Relaxed structures from a DFT study of atomic Co adsorbed on Co/Si-terminated CoSi(100) precovered with 12.8 Si per nm²

They can include metastable forms and reference structures, such as a clean host or a free molecule. Learned potentials proposed many of the starting structures, and made any amorphous part.

A slab (Co64Si84), relaxed in rev-vdW-DF2 with the first 64 atoms held:
148
Lattice="12.4992 0 0 0 12.4992 0 0 0 22.5" pbc="T T F"
Co 0 2.219 6
Co 6.25 2.219 6
Co 3.125 5.344 6
Co 9.374 5.344 6
Co 0 8.469 6
Co 6.25 8.469 6
Co 3.125 11.594 6
Co 9.374 11.594 6
Si 0.983 0 6.055
Si 7.232 0 6.055
Si 4.107 3.125 6.055
Si 10.357 3.125 6.055
Si 0.983 6.25 6.055
Si 7.232 6.25 6.055
Si 4.107 9.374 6.055
Si 10.357 9.374 6.055
Si 4.687 0.58 6.874
Si 10.937 0.58 6.874
Co 2.468 1.562 6.929
Co 8.718 1.562 6.929
Si 1.562 3.704 6.874
Si 7.812 3.704 6.874
Co 5.593 4.687 6.929
Co 11.842 4.687 6.929
Si 4.687 6.829 6.874
Si 10.937 6.829 6.874
Co 2.468 7.812 6.929
Co 8.718 7.812 6.929
Si 1.562 9.954 6.874
Si 7.812 9.954 6.874
Co 5.593 10.937 6.929
Co 11.842 10.937 6.929
Co 4.687 2.468 8.21
Co 10.937 2.468 8.21
Co 1.562 5.593 8.21
Co 7.812 5.593 8.21
Co 4.687 8.718 8.21
Co 10.937 8.718 8.21
Co 1.562 11.842 8.21
Co 7.812 11.842 8.21
Si 0.58 1.562 8.264
Si 6.829 1.562 8.264
Si 3.704 4.687 8.264
Si 9.954 4.687 8.264
Si 0.58 7.812 8.264
Si 6.829 7.812 8.264
Si 3.704 10.937 8.264
Si 9.954 10.937 8.264
Co 5.344 0 9.139
Co 11.594 0 9.139
Si 3.125 0.983 9.084
Si 9.374 0.983 9.084
Co 2.219 3.125 9.139
Co 8.469 3.125 9.139
Si 0 4.107 9.084
Si 6.25 4.107 9.084
Co 5.344 6.25 9.139
Co 11.594 6.25 9.139
Si 3.125 7.232 9.084
Si 9.374 7.232 9.084
Co 2.219 9.374 9.139
Co 8.469 9.374 9.139
Si 0 10.357 9.084
Si 6.25 10.357 9.084
Co 6.279 2.213 10.414
Co 12.485 2.23 10.429
Co 9.404 5.338 10.414
Co 3.111 5.355 10.429
Co 0.03 8.462 10.414
Co 6.236 8.48 10.429
Co 3.155 11.587 10.414
Co 9.36 11.605 10.429
Si 0.988 0.007 10.454
Si 4.113 3.132 10.454
Si 10.353 3.118 10.523
Si 0.979 6.243 10.523
Si 7.237 6.256 10.454
Si 4.104 9.368 10.523
Si 10.362 9.381 10.454
Si 7.228 12.493 10.523
Si 4.713 0.569 11.281
Si 10.922 0.565 11.311
Co 2.464 1.569 11.292
Si 1.548 3.689 11.311
Si 7.838 3.693 11.281
Co 5.589 4.694 11.292
Si 4.673 6.814 11.311
Si 10.963 6.818 11.281
Co 8.714 7.819 11.292
Si 1.589 9.943 11.281
Si 7.798 9.939 11.311
Co 11.838 10.943 11.292
Co 8.707 1.552 11.424
Co 11.832 4.677 11.424
Co 2.457 7.802 11.424
Co 5.582 10.927 11.424
Co 4.72 2.467 12.539
Co 7.845 5.592 12.539
Co 10.97 8.717 12.539
Co 1.596 11.841 12.539
Co 10.939 2.374 12.692
Co 1.565 5.499 12.693
Co 4.69 8.624 12.692
Co 7.814 11.749 12.693
Si 0.613 1.532 12.775
Si 6.833 1.551 12.812
Si 3.738 4.657 12.775
Si 9.958 4.676 12.812
Si 0.584 7.8 12.812
Si 6.863 7.782 12.775
Si 3.708 10.925 12.812
Si 9.987 10.907 12.775
Si 3.18 0.917 13.382
Si 6.305 4.042 13.382
Si 9.43 7.167 13.382
Si 0.056 10.292 13.382
Co 2.284 3.02 13.523
Co 5.409 6.145 13.523
Co 8.534 9.27 13.523
Co 11.658 12.395 13.523
Co 8.449 3.121 13.582
Co 11.574 6.245 13.582
Co 2.199 9.37 13.582
Co 5.324 12.495 13.582
Si 9.426 0.893 13.653
Si 0.051 4.017 13.653
Si 3.176 7.142 13.653
Si 6.301 10.267 13.653
Si 11.157 2.728 15.073
Si 1.783 5.853 15.073
Si 4.908 8.978 15.073
Si 8.033 12.103 15.073
Si 2.175 1.71 15.53
Si 3.022 3.916 15.55
Si 5.3 4.835 15.53
Si 6.147 7.041 15.55
Si 8.425 7.959 15.531
Si 9.272 10.165 15.55
Si 11.55 11.084 15.53
Si 12.397 0.791 15.55
Si 6.157 0.858 15.633
Si 7.088 3.098 15.56
Si 9.282 3.982 15.633
Si 10.213 6.223 15.56
Si 12.407 7.107 15.633
Si 0.839 9.348 15.56
Si 3.032 10.232 15.633
Si 3.964 12.473 15.56

A slab (Co64Si84), relaxed in rev-vdW-DF2 with the first 64 atoms held:
148
Lattice="12.4992 0 0 0 12.4992 0 0 0 22.5" pbc="T T F"
Co 0 2.219 6
Co 6.25 2.219 6
Co 3.125 5.344 6
Co 9.374 5.344 6
Co 0 8.469 6
Co 6.25 8.469 6
Co 3.125 11.594 6
Co 9.374 11.594 6
Si 0.983 0 6.055
Si 7.232 0 6.055
Si 4.107 3.125 6.055
Si 10.357 3.125 6.055
Si 0.983 6.25 6.055
Si 7.232 6.25 6.055
Si 4.107 9.374 6.055
Si 10.357 9.374 6.055
Si 4.687 0.58 6.874
Si 10.937 0.58 6.874
Co 2.468 1.562 6.929
Co 8.718 1.562 6.929
Si 1.562 3.704 6.874
Si 7.812 3.704 6.874
Co 5.593 4.687 6.929
Co 11.842 4.687 6.929
Si 4.687 6.829 6.874
Si 10.937 6.829 6.874
Co 2.468 7.812 6.929
Co 8.718 7.812 6.929
Si 1.562 9.954 6.874
Si 7.812 9.954 6.874
Co 5.593 10.937 6.929
Co 11.842 10.937 6.929
Co 4.687 2.468 8.21
Co 10.937 2.468 8.21
Co 1.562 5.593 8.21
Co 7.812 5.593 8.21
Co 4.687 8.718 8.21
Co 10.937 8.718 8.21
Co 1.562 11.842 8.21
Co 7.812 11.842 8.21
Si 0.58 1.562 8.264
Si 6.829 1.562 8.264
Si 3.704 4.687 8.264
Si 9.954 4.687 8.264
Si 0.58 7.812 8.264
Si 6.829 7.812 8.264
Si 3.704 10.937 8.264
Si 9.954 10.937 8.264
Co 5.344 0 9.139
Co 11.594 0 9.139
Si 3.125 0.983 9.084
Si 9.374 0.983 9.084
Co 2.219 3.125 9.139
Co 8.469 3.125 9.139
Si 0 4.107 9.084
Si 6.25 4.107 9.084
Co 5.344 6.25 9.139
Co 11.594 6.25 9.139
Si 3.125 7.232 9.084
Si 9.374 7.232 9.084
Co 2.219 9.374 9.139
Co 8.469 9.374 9.139
Si 0 10.357 9.084
Si 6.25 10.357 9.084
Co 0.019 2.216 10.419
Co 6.249 2.222 10.403
Co 3.114 5.329 10.429
Co 9.391 5.348 10.436
Co 0.019 8.466 10.419
Co 6.249 8.472 10.403
Co 3.114 11.578 10.429
Co 9.391 11.598 10.436
Si 4.097 3.142 10.471
Si 10.37 3.149 10.483
Si 0.973 6.224 10.515
Si 7.245 6.245 10.487
Si 4.097 9.392 10.471
Si 10.37 9.399 10.484
Si 0.973 12.474 10.514
Si 7.245 12.495 10.487
Si 4.685 0.558 11.26
Si 10.952 0.57 11.313
Co 2.462 1.529 11.337
Co 8.729 1.577 11.309
Si 1.573 3.686 11.313
Si 7.808 3.738 11.277
Co 5.601 4.694 11.343
Si 4.685 6.808 11.261
Si 10.952 6.82 11.312
Co 2.462 7.778 11.337
Co 8.729 7.826 11.309
Si 1.573 9.935 11.313
Si 7.809 9.988 11.277
Co 5.601 10.943 11.344
Co 11.84 4.698 11.409
Co 11.84 10.948 11.408
Si 6.843 1.593 12.646
Co 4.693 2.423 12.569
Co 10.95 2.453 12.589
Si 6.843 7.843 12.646
Co 4.694 8.672 12.569
Co 10.95 8.703 12.59
Co 1.553 5.526 12.72
Co 7.87 5.617 12.69
Co 1.553 11.775 12.719
Co 7.87 11.866 12.689
Si 0.581 1.582 12.755
Si 3.74 4.66 12.828
Si 0.581 7.83 12.756
Si 3.74 10.91 12.829
Si 9.995 4.695 12.883
Si 9.996 10.945 12.885
Co 5.395 0.01 13.523
Si 3.163 0.84 13.452
Si 9.373 1.01 13.47
Co 2.261 3.024 13.501
Co 8.377 3.137 13.465
Si 6.189 4.015 13.532
Co 5.395 6.26 13.524
Si 3.162 7.089 13.453
Si 9.373 7.26 13.47
Co 2.261 9.274 13.501
Co 8.377 9.386 13.465
Si 6.191 10.265 13.532
Si 12.464 3.931 13.614
Si 12.464 10.181 13.612
Co 11.592 0.034 13.742
Co 11.592 6.283 13.742
Si 4.95 1.91 14.906
Si 1.176 6.247 14.945
Si 4.95 8.158 14.905
Si 1.175 12.496 14.944
Si 7.107 0.074 14.973
Si 7.11 6.324 14.972
Si 8.468 4.409 15.3
Si 8.466 10.658 15.299
Si 1.649 3.909 15.503
Si 1.646 10.156 15.502
Si 10.797 1.284 15.593
Si 8.471 1.985 15.596
Si 10.797 7.533 15.592
Si 8.47 8.234 15.597
Si 2.655 1.79 15.71
Si 10.682 5.198 15.67
Si 2.656 8.038 15.711
Si 10.681 11.449 15.67
Si 11.96 3.31 16.092
Si 11.957 9.56 16.088

A slab (Co65Si84), relaxed in rev-vdW-DF2 with the first 64 atoms held:
149
Lattice="12.4992 0 0 0 12.4992 0 0 0 22.5" pbc="T T F"
Co 0 2.219 6
Co 6.25 2.219 6
Co 3.125 5.344 6
Co 9.374 5.344 6
Co 0 8.469 6
Co 6.25 8.469 6
Co 3.125 11.594 6
Co 9.374 11.594 6
Si 0.983 0 6.055
Si 7.232 0 6.055
Si 4.107 3.125 6.055
Si 10.357 3.125 6.055
Si 0.983 6.25 6.055
Si 7.232 6.25 6.055
Si 4.107 9.374 6.055
Si 10.357 9.374 6.055
Si 4.687 0.58 6.874
Si 10.937 0.58 6.874
Co 2.468 1.562 6.929
Co 8.718 1.562 6.929
Si 1.562 3.704 6.874
Si 7.812 3.704 6.874
Co 5.593 4.687 6.929
Co 11.842 4.687 6.929
Si 4.687 6.829 6.874
Si 10.937 6.829 6.874
Co 2.468 7.812 6.929
Co 8.718 7.812 6.929
Si 1.562 9.954 6.874
Si 7.812 9.954 6.874
Co 5.593 10.937 6.929
Co 11.842 10.937 6.929
Co 4.687 2.468 8.21
Co 10.937 2.468 8.21
Co 1.562 5.593 8.21
Co 7.812 5.593 8.21
Co 4.687 8.718 8.21
Co 10.937 8.718 8.21
Co 1.562 11.842 8.21
Co 7.812 11.842 8.21
Si 0.58 1.562 8.264
Si 6.829 1.562 8.264
Si 3.704 4.687 8.264
Si 9.954 4.687 8.264
Si 0.58 7.812 8.264
Si 6.829 7.812 8.264
Si 3.704 10.937 8.264
Si 9.954 10.937 8.264
Co 5.344 0 9.139
Co 11.594 0 9.139
Si 3.125 0.983 9.084
Si 9.374 0.983 9.084
Co 2.219 3.125 9.139
Co 8.469 3.125 9.139
Si 0 4.107 9.084
Si 6.25 4.107 9.084
Co 5.344 6.25 9.139
Co 11.594 6.25 9.139
Si 3.125 7.232 9.084
Si 9.374 7.232 9.084
Co 2.219 9.374 9.139
Co 8.469 9.374 9.139
Si 0 10.357 9.084
Si 6.25 10.357 9.084
Co 6.251 2.217 10.416
Co 12.483 2.209 10.439
Co 3.113 5.332 10.424
Co 9.387 5.333 10.432
Co 0.028 8.457 10.411
Co 6.251 8.47 10.403
Co 3.118 11.585 10.427
Co 9.397 11.609 10.435
Si 7.244 0 10.479
Si 4.1 3.146 10.475
Si 10.35 3.117 10.523
Si 0.974 6.231 10.497
Si 7.249 6.25 10.482
Si 4.101 9.393 10.468
Si 10.376 9.392 10.479
Si 0.972 12.481 10.51
Si 4.681 0.579 11.258
Co 2.474 1.551 11.327
Si 1.559 3.697 11.297
Si 7.797 3.746 11.281
Co 5.59 4.709 11.326
Si 4.685 6.822 11.26
Si 10.951 6.802 11.302
Co 2.474 7.781 11.329
Co 8.739 7.82 11.308
Si 1.578 9.925 11.305
Si 7.817 9.974 11.265
Co 5.596 10.945 11.34
Si 10.952 0.568 11.353
Co 8.731 1.58 11.355
Co 11.822 4.672 11.401
Co 11.846 10.936 11.39
Co 4.685 2.464 12.626
Co 4.711 8.693 12.576
Co 10.978 8.671 12.568
Co 7.832 11.832 12.638
Si 0.592 1.575 12.731
Si 6.817 1.586 12.661
Co 1.556 5.553 12.682
Co 7.882 5.64 12.683
Si 6.861 7.847 12.651
Co 1.583 11.768 12.681
Co 10.881 2.385 12.777
Si 3.721 4.673 12.833
Si 0.592 7.801 12.754
Si 3.735 10.905 12.813
Si 9.979 4.67 12.875
Si 10.015 10.951 12.874
Si 3.15 0.859 13.429
Si 3.165 7.097 13.445
Co 5.342 0.011 13.497
Co 2.165 3.063 13.513
Co 8.316 3.156 13.495
Si 12.455 3.952 13.549
Si 6.184 4.088 13.488
Co 5.388 6.291 13.523
Si 9.412 7.258 13.479
Co 2.263 9.26 13.503
Co 8.417 9.384 13.457
Si 6.223 10.249 13.528
Si 9.188 0.967 13.58
Si 0.005 10.169 13.556
Co 11.611 6.2 13.744
Co 11.763 12.495 13.707
Si 5.133 1.925 14.916
Si 4.929 8.182 14.915
Si 1.193 6.15 14.954
Si 7.11 6.348 14.96
Si 6.93 12.304 14.959
Si 1.267 12.477 14.975
Si 10.906 1.618 15.194
Si 8.583 10.589 15.321
Si 8.477 4.475 15.362
Si 1.612 10.118 15.51
Si 2.757 1.867 15.634
Si 7.652 2.266 15.627
Si 1.411 3.805 15.587
Si 8.508 8.203 15.606
Si 10.781 11.597 15.568
Si 10.778 5.063 15.695
Si 10.809 7.405 15.656
Si 2.627 8.011 15.706
Co 8.914 0.385 15.775
Si 11.852 9.562 15.911
Si 11.889 3.218 16.719

A slab (Co65Si84), relaxed in rev-vdW-DF2 with the first 64 atoms held:
149
Lattice="12.4992 0 0 0 12.4992 0 0 0 22.5" pbc="T T F"
Co 0 2.219 6
Co 6.25 2.219 6
Co 3.125 5.344 6
Co 9.374 5.344 6
Co 0 8.469 6
Co 6.25 8.469 6
Co 3.125 11.594 6
Co 9.374 11.594 6
Si 0.983 0 6.055
Si 7.232 0 6.055
Si 4.107 3.125 6.055
Si 10.357 3.125 6.055
Si 0.983 6.25 6.055
Si 7.232 6.25 6.055
Si 4.107 9.374 6.055
Si 10.357 9.374 6.055
Si 4.687 0.58 6.874
Si 10.937 0.58 6.874
Co 2.468 1.562 6.929
Co 8.718 1.562 6.929
Si 1.562 3.704 6.874
Si 7.812 3.704 6.874
Co 5.593 4.687 6.929
Co 11.842 4.687 6.929
Si 4.687 6.829 6.874
Si 10.937 6.829 6.874
Co 2.468 7.812 6.929
Co 8.718 7.812 6.929
Si 1.562 9.954 6.874
Si 7.812 9.954 6.874
Co 5.593 10.937 6.929
Co 11.842 10.937 6.929
Co 4.687 2.468 8.21
Co 10.937 2.468 8.21
Co 1.562 5.593 8.21
Co 7.812 5.593 8.21
Co 4.687 8.718 8.21
Co 10.937 8.718 8.21
Co 1.562 11.842 8.21
Co 7.812 11.842 8.21
Si 0.58 1.562 8.264
Si 6.829 1.562 8.264
Si 3.704 4.687 8.264
Si 9.954 4.687 8.264
Si 0.58 7.812 8.264
Si 6.829 7.812 8.264
Si 3.704 10.937 8.264
Si 9.954 10.937 8.264
Co 5.344 0 9.139
Co 11.594 0 9.139
Si 3.125 0.983 9.084
Si 9.374 0.983 9.084
Co 2.219 3.125 9.139
Co 8.469 3.125 9.139
Si 0 4.107 9.084
Si 6.25 4.107 9.084
Co 5.344 6.25 9.139
Co 11.594 6.25 9.139
Si 3.125 7.232 9.084
Si 9.374 7.232 9.084
Co 2.219 9.374 9.139
Co 8.469 9.374 9.139
Si 0 10.357 9.084
Si 6.25 10.357 9.084
Co 0.025 2.217 10.424
Co 6.254 2.227 10.408
Co 3.122 5.323 10.443
Co 9.386 5.346 10.434
Co 0.01 8.468 10.415
Co 6.253 8.469 10.402
Co 3.119 11.582 10.429
Co 9.392 11.6 10.437
Si 4.103 3.128 10.467
Si 10.371 3.145 10.488
Si 0.968 6.227 10.497
Si 7.246 6.243 10.487
Si 4.104 9.4 10.456
Si 10.367 9.404 10.481
Si 0.976 12.48 10.514
Si 7.247 12.494 10.492
Si 4.693 0.555 11.265
Si 10.957 0.569 11.311
Co 8.735 1.573 11.317
Si 1.576 3.674 11.319
Si 7.817 3.735 11.284
Si 4.696 6.806 11.261
Si 10.935 6.822 11.307
Co 2.46 7.795 11.311
Co 8.73 7.829 11.308
Si 1.569 9.945 11.307
Si 7.81 9.989 11.281
Co 5.606 10.939 11.347
Co 2.466 1.533 11.354
Co 5.596 4.69 11.365
Co 11.817 4.699 11.411
Co 11.842 10.951 11.405
Co 4.702 8.68 12.55
Co 4.705 2.415 12.577
Co 10.965 2.44 12.591
Co 1.496 5.531 12.643
Si 6.846 7.836 12.643
Co 10.945 8.709 12.588
Si 6.853 1.591 12.653
Co 7.859 5.614 12.694
Si 0.561 7.849 12.705
Co 1.56 11.767 12.712
Co 7.883 11.865 12.7
Si 0.599 1.579 12.777
Si 3.725 4.617 12.774
Si 3.741 10.911 12.823
Si 9.992 4.694 12.89
Si 10.004 10.942 12.878
Si 3.174 7.18 13.374
Co 5.412 0.007 13.523
Si 3.175 0.829 13.463
Si 9.396 1.006 13.48
Co 8.391 3.134 13.475
Si 6.201 4.01 13.541
Si 9.355 7.264 13.477
Co 2.253 9.267 13.529
Co 8.381 9.384 13.468
Co 2.27 3.026 13.578
Si 0.005 3.943 13.609
Co 5.399 6.276 13.57
Si 12.461 10.182 13.636
Si 6.195 10.27 13.551
Co 11.616 0.019 13.753
Co 11.54 6.31 13.75
Co 3.019 5.459 14.781
Si 1.05 6.445 14.825
Si 4.951 1.881 14.932
Si 5.011 8.262 14.873
Si 7.124 0.082 14.985
Si 7.124 6.313 14.987
Si 1.2 12.395 14.951
Si 8.481 4.397 15.316
Si 8.49 10.669 15.298
Si 10.856 1.28 15.609
Si 8.516 1.978 15.61
Si 10.755 7.564 15.623
Si 8.443 8.251 15.61
Si 1.643 10.073 15.582
Si 2.652 1.651 15.726
Si 1.81 3.82 15.716
Si 10.667 5.241 15.731
Si 2.766 7.99 15.745
Si 10.716 11.44 15.684
Si 12.016 3.38 15.953
Si 11.955 9.537 16.172

A slab (Co65Si84), relaxed in rev-vdW-DF2 with the first 64 atoms held:
149
Lattice="12.4992 0 0 0 12.4992 0 0 0 22.5" pbc="T T F"
Co 0 2.219 6
Co 6.25 2.219 6
Co 3.125 5.344 6
Co 9.374 5.344 6
Co 0 8.469 6
Co 6.25 8.469 6
Co 3.125 11.594 6
Co 9.374 11.594 6
Si 0.983 0 6.055
Si 7.232 0 6.055
Si 4.107 3.125 6.055
Si 10.357 3.125 6.055
Si 0.983 6.25 6.055
Si 7.232 6.25 6.055
Si 4.107 9.374 6.055
Si 10.357 9.374 6.055
Si 4.687 0.58 6.874
Si 10.937 0.58 6.874
Co 2.468 1.562 6.929
Co 8.718 1.562 6.929
Si 1.562 3.704 6.874
Si 7.812 3.704 6.874
Co 5.593 4.687 6.929
Co 11.842 4.687 6.929
Si 4.687 6.829 6.874
Si 10.937 6.829 6.874
Co 2.468 7.812 6.929
Co 8.718 7.812 6.929
Si 1.562 9.954 6.874
Si 7.812 9.954 6.874
Co 5.593 10.937 6.929
Co 11.842 10.937 6.929
Co 4.687 2.468 8.21
Co 10.937 2.468 8.21
Co 1.562 5.593 8.21
Co 7.812 5.593 8.21
Co 4.687 8.718 8.21
Co 10.937 8.718 8.21
Co 1.562 11.842 8.21
Co 7.812 11.842 8.21
Si 0.58 1.562 8.264
Si 6.829 1.562 8.264
Si 3.704 4.687 8.264
Si 9.954 4.687 8.264
Si 0.58 7.812 8.264
Si 6.829 7.812 8.264
Si 3.704 10.937 8.264
Si 9.954 10.937 8.264
Co 5.344 0 9.139
Co 11.594 0 9.139
Si 3.125 0.983 9.084
Si 9.374 0.983 9.084
Co 2.219 3.125 9.139
Co 8.469 3.125 9.139
Si 0 4.107 9.084
Si 6.25 4.107 9.084
Co 5.344 6.25 9.139
Co 11.594 6.25 9.139
Si 3.125 7.232 9.084
Si 9.374 7.232 9.084
Co 2.219 9.374 9.139
Co 8.469 9.374 9.139
Si 0 10.357 9.084
Si 6.25 10.357 9.084
Co 0.01 2.222 10.412
Co 6.257 2.227 10.405
Co 3.121 5.328 10.432
Co 9.387 5.35 10.438
Co 0.014 8.469 10.416
Co 6.251 8.47 10.404
Co 3.12 11.576 10.426
Co 9.388 11.596 10.436
Si 4.104 3.135 10.488
Si 10.365 3.155 10.483
Si 0.974 6.228 10.508
Si 7.243 6.243 10.493
Si 4.1 9.392 10.461
Si 10.367 9.399 10.484
Si 0.974 12.481 10.506
Si 7.245 12.494 10.491
Si 4.694 0.556 11.263
Si 10.947 0.572 11.304
Co 2.465 1.525 11.319
Co 8.726 1.577 11.309
Si 1.569 3.687 11.305
Si 7.813 3.739 11.284
Si 4.689 6.803 11.267
Si 10.948 6.822 11.314
Co 2.456 7.79 11.328
Co 8.726 7.822 11.315
Si 1.573 9.944 11.305
Si 7.808 9.985 11.284
Co 5.606 10.935 11.342
Co 5.601 4.697 11.364
Co 11.839 4.703 11.408
Co 11.842 10.95 11.403
Co 4.686 8.669 12.548
Co 4.718 2.4 12.578
Co 10.949 2.455 12.578
Co 10.947 8.709 12.59
Si 0.576 1.593 12.729
Si 6.851 1.604 12.664
Co 1.559 5.543 12.7
Co 7.855 5.613 12.712
Si 0.576 7.847 12.738
Si 6.838 7.84 12.653
Co 1.555 11.787 12.71
Co 7.871 11.868 12.696
Si 3.739 4.681 12.814
Si 3.746 10.905 12.816
Si 10.004 4.702 12.881
Si 9.992 10.941 12.879
Si 3.161 0.832 13.424
Si 3.156 7.12 13.45
Si 9.383 1.009 13.466
Co 2.226 3.04 13.477
Co 8.406 3.14 13.469
Si 9.37 7.259 13.477
Co 2.262 9.293 13.496
Co 8.382 9.383 13.471
Co 5.425 12.466 13.527
Si 0.006 3.945 13.613
Si 6.216 4.019 13.567
Co 5.384 6.307 13.579
Si 6.19 10.239 13.557
Si 12.472 10.195 13.599
Co 11.589 0.036 13.701
Co 11.582 6.305 13.732
Co 4.304 3.725 14.787
Si 1.146 0.014 14.922
Si 1.155 6.36 14.909
Si 4.957 8.234 14.892
Si 7.175 0.081 14.979
Si 4.957 1.619 15.016
Si 7.13 6.326 15.003
Si 8.522 4.413 15.305
Si 8.496 10.652 15.309
Si 10.916 1.352 15.543
Si 1.978 4.137 15.461
Si 1.66 10.187 15.507
Si 2.622 1.833 15.619
Si 8.554 1.998 15.607
Si 10.811 7.548 15.589
Si 8.486 8.24 15.614
Si 10.751 5.211 15.713
Si 2.682 8.09 15.729
Si 10.694 11.504 15.669
Si 12.191 3.398 16.011
Si 11.956 9.596 16.039

A slab (Co64Si84), relaxed in rev-vdW-DF2 with the first 64 atoms held:
148
Lattice="12.4992 0 0 0 12.4992 0 0 0 22.5" pbc="T T F"
Co 0 2.219 6
Co 6.25 2.219 6
Co 3.125 5.344 6
Co 9.374 5.344 6
Co 0 8.469 6
Co 6.25 8.469 6
Co 3.125 11.594 6
Co 9.374 11.594 6
Si 0.983 0 6.055
Si 7.232 0 6.055
Si 4.107 3.125 6.055
Si 10.357 3.125 6.055
Si 0.983 6.25 6.055
Si 7.232 6.25 6.055
Si 4.107 9.374 6.055
Si 10.357 9.374 6.055
Si 4.687 0.58 6.874
Si 10.937 0.58 6.874
Co 2.468 1.562 6.929
Co 8.718 1.562 6.929
Si 1.562 3.704 6.874
Si 7.812 3.704 6.874
Co 5.593 4.687 6.929
Co 11.842 4.687 6.929
Si 4.687 6.829 6.874
Si 10.937 6.829 6.874
Co 2.468 7.812 6.929
Co 8.718 7.812 6.929
Si 1.562 9.954 6.874
Si 7.812 9.954 6.874
Co 5.593 10.937 6.929
Co 11.842 10.937 6.929
Co 4.687 2.468 8.21
Co 10.937 2.468 8.21
Co 1.562 5.593 8.21
Co 7.812 5.593 8.21
Co 4.687 8.718 8.21
Co 10.937 8.718 8.21
Co 1.562 11.842 8.21
Co 7.812 11.842 8.21
Si 0.58 1.562 8.264
Si 6.829 1.562 8.264
Si 3.704 4.687 8.264
Si 9.954 4.687 8.264
Si 0.58 7.812 8.264
Si 6.829 7.812 8.264
Si 3.704 10.937 8.264
Si 9.954 10.937 8.264
Co 5.344 0 9.139
Co 11.594 0 9.139
Si 3.125 0.983 9.084
Si 9.374 0.983 9.084
Co 2.219 3.125 9.139
Co 8.469 3.125 9.139
Si 0 4.107 9.084
Si 6.25 4.107 9.084
Co 5.344 6.25 9.139
Co 11.594 6.25 9.139
Si 3.125 7.232 9.084
Si 9.374 7.232 9.084
Co 2.219 9.374 9.139
Co 8.469 9.374 9.139
Si 0 10.357 9.084
Si 6.25 10.357 9.084
Co 6.248 2.213 10.416
Co 12.488 2.208 10.434
Co 3.113 5.331 10.424
Co 9.385 5.333 10.434
Co 0.022 8.454 10.415
Co 6.253 8.476 10.403
Co 3.122 11.586 10.423
Co 9.391 11.611 10.447
Si 4.099 3.145 10.464
Si 10.352 3.12 10.514
Si 0.974 6.231 10.495
Si 7.248 6.253 10.481
Si 4.103 9.397 10.466
Si 10.371 9.393 10.485
Si 0.975 12.477 10.503
Si 7.25 12.496 10.498
Si 4.685 0.568 11.264
Si 10.946 0.562 11.349
Co 2.477 1.553 11.324
Si 1.559 3.697 11.294
Si 7.793 3.749 11.275
Co 5.587 4.708 11.316
Si 4.685 6.821 11.257
Si 10.945 6.807 11.301
Co 2.472 7.777 11.331
Co 8.736 7.822 11.307
Si 1.581 9.916 11.3
Si 7.817 9.992 11.28
Co 5.61 10.945 11.339
Co 8.728 1.59 11.367
Co 11.824 4.679 11.39
Co 11.845 10.931 11.386
Co 4.663 2.462 12.62
Si 6.853 7.852 12.646
Co 4.703 8.686 12.568
Co 10.971 8.672 12.583
Si 0.598 1.572 12.714
Si 6.803 1.593 12.654
Co 10.896 2.389 12.747
Co 1.56 5.546 12.681
Co 7.877 5.636 12.683
Co 1.607 11.752 12.655
Co 7.886 11.871 12.721
Si 3.718 4.675 12.824
Si 0.59 7.793 12.755
Si 3.755 10.899 12.822
Si 9.975 4.675 12.866
Si 10.03 10.95 12.91
Si 3.142 0.838 13.416
Si 3.166 7.092 13.446
Co 5.365 0.017 13.529
Co 2.157 3.053 13.525
Co 8.282 3.177 13.515
Si 12.451 3.958 13.528
Si 6.158 4.096 13.477
Co 5.388 6.29 13.523
Si 9.4 7.255 13.482
Co 2.26 9.251 13.508
Co 8.403 9.381 13.453
Si 0.025 10.16 13.546
Si 6.204 10.265 13.535
Si 9.17 1.069 13.638
Co 11.608 6.197 13.742
Co 11.821 12.45 13.672
Si 4.989 1.902 14.886
Si 4.937 8.191 14.91
Si 1.304 12.422 14.949
Si 1.188 6.133 14.953
Si 7.117 6.364 14.96
Si 7.086 12.46 14.975
Si 11.059 1.568 15.09
Si 8.543 10.642 15.287
Si 8.471 4.47 15.374
Si 1.601 10.075 15.541
Si 10.689 11.609 15.538
Si 7.383 2.335 15.555
Si 1.345 3.782 15.604
Si 8.506 8.229 15.596
Si 2.691 1.851 15.653
Si 10.784 5.042 15.689
Si 10.805 7.4 15.651
Si 2.645 7.987 15.711
Si 11.834 9.585 15.889
Si 11.825 3.16 16.754
